Relaxed structures: I4/mcm AgAuF4(100) on Fm-3m KH(100)

1 cell of AgAuF4(100) on 4 of KH(100), with [010] along [001]; the film is strained by +4.1% and +0.0% in the plane and −2.1% along its normal. The learned potential PET-MAD placed the film on the substrate, for up to three pairs of terminations. DFT then relaxed up to 6 Å on each side of the interface, with the rest of the substrate held and the rest of the film rigid, and the same atoms of each slab alone.

The interface (16 Ag, 16 Au, 64 F, 28 H and 28 K atoms), relaxed in r2SCAN+rVV10:
152
Lattice="3.9764 3.9764 0 -7.9528 7.9528 0 0 0 53.76" pbc="T T F"
K 0 0 6.828
K -3.977 3.976 6.828
K 0 3.976 6.828
K -3.977 7.953 6.828
H 1.983 1.987 6.874
H -1.993 5.963 6.874
H 1.983 5.963 6.874
H -1.993 9.94 6.874
H -0.002 0.004 9.638
K -1.979 1.996 9.641
K 1.997 1.996 9.641
H -3.978 3.98 9.638
H -0.002 3.98 9.638
K -5.955 5.973 9.641
K -1.979 5.973 9.641
H -3.978 7.957 9.638
K 0 0 12.448
H -1.988 1.988 12.448
H 1.988 1.988 12.448
K -3.976 3.976 12.448
K 0 3.976 12.448
H -5.965 5.965 12.448
H -1.988 5.965 12.448
K -3.976 7.953 12.448
H 0 0 15.26
K -1.988 1.988 15.26
K 1.988 1.988 15.26
H -3.976 3.976 15.26
H 0 3.976 15.26
K -5.965 5.965 15.26
K -1.988 5.965 15.26
H -3.976 7.953 15.26
K 0 0 18.072
H -1.988 1.988 18.072
H 1.988 1.988 18.072
K -3.976 3.976 18.072
K 0 3.976 18.072
H -5.965 5.965 18.072
H -1.988 5.965 18.072
K -3.976 7.953 18.072
H 0.076 0.077 20.926
K -1.985 1.992 20.887
K 2.048 2.053 20.903
H 0.001 3.981 20.925
K -2.043 5.911 20.903
K -5.962 5.97 20.887
H -0.068 7.886 20.928
H -3.974 7.959 20.925
H 2.247 2.264 23.498
H -2.237 5.719 23.499
K 0.004 3.991 23.893
K -3.971 7.968 23.879
K 0.171 0.182 24.131
K -0.16 7.801 24.129
H -1.983 2.003 24.548
H -5.958 5.982 24.526
F 0.337 2.289 25.79
F -0.327 5.696 25.789
F -2.276 7.634 25.779
F -5.663 8.307 25.781
Ag -1.983 2.005 26.287
Ag -5.958 5.981 26.265
Au 2.092 2.105 26.648
Au -2.082 5.884 26.647
F 1.784 3.847 27.521
F -1.778 4.141 27.52
F -3.833 6.181 27.508
F -4.108 9.766 27.508
F -0.278 1.723 28.374
F 0.281 6.272 28.375
F -6.248 7.721 28.362
F -1.699 8.232 28.361
Au 0.029 0.044 29.326
Ag 0.003 3.996 29.331
Ag -3.975 7.975 29.303
Au -0.023 7.952 29.326
F -2.32 3.708 30.289
F 2.323 4.288 30.288
F -4.305 5.65 30.284
F -3.641 10.299 30.285
F 0.305 2.25 31.111
F -0.297 5.734 31.109
F -2.292 7.62 31.059
F -5.657 8.335 31.064
Ag -1.986 2.011 32.066
Au 1.992 2.016 32.079
Ag -5.962 5.985 32.094
Au -1.98 5.989 32.079
F 1.689 3.645 33.098
F -1.685 4.349 33.092
F -3.664 6.23 33.056
F -4.28 9.719 33.058
F -0.303 1.655 33.812
F 0.308 6.347 33.817
F -6.262 7.722 33.862
F -1.683 8.215 33.864
Au 0.008 0.025 34.832
Au -3.972 4.004 34.832
Ag 0.003 3.997 34.847
Ag -3.974 7.976 34.819
F -2.292 3.755 35.811
F 2.301 4.242 35.809
F -3.673 10.313 35.845
F -4.276 5.633 35.851
F 0.305 2.25 36.617
F -0.297 5.734 36.616
F -2.292 7.62 36.565
F -5.657 8.335 36.57
Ag -1.986 2.011 37.573
Au 1.992 2.016 37.586
Ag -5.962 5.985 37.6
Au -1.98 5.989 37.586
F 1.689 3.645 38.605
F -1.685 4.349 38.598
F -3.664 6.23 38.562
F -4.28 9.719 38.564
F -0.303 1.655 39.319
F 0.308 6.347 39.323
F -6.262 7.722 39.369
F -1.683 8.215 39.37
Au 0.008 0.025 40.339
Au -3.972 4.004 40.339
Ag -3.974 7.976 40.326
Ag 0.003 3.997 40.353
F -2.292 3.755 41.317
F 2.301 4.242 41.315
F -4.276 5.633 41.358
F -3.673 10.313 41.351
F 0.276 2.261 42.179
F -0.267 5.732 42.179
F -2.271 7.708 42.189
F -5.671 8.244 42.186
Au 1.96 1.971 43.123
Au -1.952 6.025 43.122
Ag -1.985 2.009 43.181
Ag -5.961 5.986 43.2
F -1.64 4.333 44.047
F 1.652 3.66 44.05
F -3.637 6.311 44.062
F -4.307 9.634 44.061
F -0.34 1.627 45.123
F 0.349 6.363 45.127
F -6.338 7.641 45.124
F -1.608 8.301 45.134
Ag 0.004 3.995 45.855
Ag -3.975 7.971 45.861
Au 3.841 3.857 45.986
Au -3.831 4.135 45.987
F -2.1 3.932 46.831
F 2.115 4.068 46.836
F -4.047 5.861 46.837
F -3.881 10.086 46.839

The strained slab of I4/mcm AgAuF4(100) alone (16 Ag, 16 Au and 64 F atoms), relaxed in r2SCAN+rVV10:
96
Lattice="3.9764 3.9764 0 -7.9528 7.9528 0 0 0 34.56" pbc="T T F"
F 0.106 2.061 6.708
F -0.103 5.942 6.707
F -2.042 7.869 6.704
F -5.906 8.087 6.704
Au 1.842 1.868 7.544
Au -1.839 6.135 7.543
Ag -1.987 2.014 7.704
Ag -5.963 5.99 7.697
F 1.638 3.62 8.399
F -1.636 4.382 8.397
F -3.597 6.329 8.39
F -4.353 9.626 8.393
F -0.337 1.682 9.474
F 0.339 6.321 9.475
F -6.292 7.654 9.464
F -1.659 8.301 9.464
Ag 0 4.001 10.319
Ag -3.977 7.979 10.3
Au -3.944 4.039 10.396
Au 3.947 3.965 10.396
F -2.248 3.75 11.323
F 2.249 4.254 11.323
F -4.267 5.728 11.321
F -3.683 10.23 11.323
F -2.294 7.624 12.128
F -5.66 8.34 12.133
F 0.302 2.255 12.18
F -0.3 5.738 12.179
Ag -1.989 2.015 13.136
Au 1.989 2.02 13.149
Au -1.983 5.994 13.149
Ag -5.964 5.99 13.163
F -3.667 6.235 14.125
F -4.283 9.724 14.127
F 1.686 3.649 14.168
F -1.688 4.353 14.161
F -0.306 1.659 14.882
F 0.305 6.351 14.886
F -6.265 7.726 14.932
F -1.686 8.219 14.933
Au 0.005 0.029 15.902
Au -3.975 4.008 15.902
Ag 0 4.001 15.916
Ag -3.977 7.98 15.889
F -2.295 3.759 16.88
F 2.298 4.247 16.878
F -4.279 5.637 16.921
F -3.676 10.318 16.914
F -2.294 7.624 17.635
F -5.66 8.34 17.639
F 0.302 2.255 17.686
F -0.3 5.738 17.685
Ag -1.989 2.015 18.642
Au 1.989 2.02 18.655
Ag -5.964 5.99 18.669
Au -1.983 5.994 18.655
F -3.667 6.235 19.631
F -4.283 9.724 19.633
F 1.686 3.649 19.674
F -1.688 4.353 19.667
F -0.306 1.659 20.388
F 0.305 6.351 20.392
F -6.265 7.726 20.438
F -1.686 8.219 20.44
Au 0.005 0.029 21.408
Au -3.975 4.008 21.408
Ag 0 4.001 21.423
Ag -3.977 7.98 21.395
F -2.295 3.759 22.387
F 2.298 4.247 22.385
F -4.279 5.637 22.427
F -3.676 10.318 22.421
F 0.273 2.266 23.248
F -0.27 5.737 23.248
F -2.274 7.712 23.258
F -5.674 8.249 23.255
Au 1.957 1.976 24.192
Au -1.954 6.029 24.191
Ag -1.988 2.013 24.251
Ag -5.964 5.99 24.269
F 1.649 3.665 25.12
F -1.643 4.338 25.116
F -3.64 6.316 25.132
F -4.31 9.638 25.13
F -0.343 1.631 26.193
F 0.346 6.368 26.196
F -6.341 7.645 26.194
F -1.611 8.306 26.204
Ag 0.001 4 26.924
Ag -3.978 7.976 26.93
Au 3.838 3.861 27.055
Au -3.834 4.139 27.057
F -2.103 3.936 27.901
F 2.112 4.072 27.905
F -4.05 5.865 27.907
F -3.884 10.091 27.909
